Relaxed crystal structures

CaMg4Ga2 (P42/mnm), relaxed in r2SCAN:
{"group": "P4_2/mnm", "cell": {"a": 8.366, "c": 4.502}, "sites": [["Ca", "2a", 0, 0, 0], ["Mg", "8i", 0.1629, 0.5908, 0], ["Ga", "4f", 0.2795, 0.2795, 0]]}

LaMg6Ge2 (C2/m), relaxed in r2SCAN:
{"group": "C2/m", "cell": {"a": 17.081, "b": 4.219, "c": 5.952, "beta": 99.86}, "sites": [["La", "2a", 0, 0, 0], ["Ge", "4i", 0.6361, 0, 0.058], ["Mg", "4i", 0.1986, 0, 0.3461], ["Mg", "4i", 0.1963, 0, 0.8429], ["Mg", "4i", 0.5913, 0, 0.5441]]}

Y3Mg2Tl (P-3m1), relaxed in r2SCAN:
{"group": "P-3m1", "cell": {"a": 5.353, "c": 6.574}, "sites": [["Y", "1a", 0, 0, 0], ["Y", "2d", "1/3", "2/3", 0.3371], ["Mg", "2d", "1/3", "2/3", 0.8525], ["Tl", "1b", 0, 0, 0.5]]}

LiMg3Zn (R3m), relaxed in r2SCAN:
{"group": "R3m", "cell": {"a": 4.736, "c": 14.578}, "sites": [["Li", "3a", 0, 0, 0], ["Mg", "3a", 0, 0, 0.1988], ["Mg", "3a", 0, 0, 0.4145], ["Mg", "3a", 0, 0, 0.6228], ["Zn", "3a", 0, 0, 0.8146]]}

Li3Mg4Al2 (P-3m1), relaxed in r2SCAN:
{"group": "P-3m1", "cell": {"a": 4.747, "c": 8.789}, "sites": [["Li", "1a", 0, 0, 0], ["Li", "2d", "1/3", "2/3", 0.452], ["Mg", "2c", 0, 0, 0.3263], ["Mg", "2d", "1/3", "2/3", 0.1115], ["Al", "2d", "1/3", "2/3", 0.7755]]}

Y3Mg2Cd (P-3m1), relaxed in r2SCAN:
{"group": "P-3m1", "cell": {"a": 5.35, "c": 6.56}, "sites": [["Y", "1a", 0, 0, 0], ["Y", "2d", "1/3", "2/3", 0.3393], ["Mg", "2d", "1/3", "2/3", 0.8459], ["Cd", "1b", 0, 0, 0.5]]}
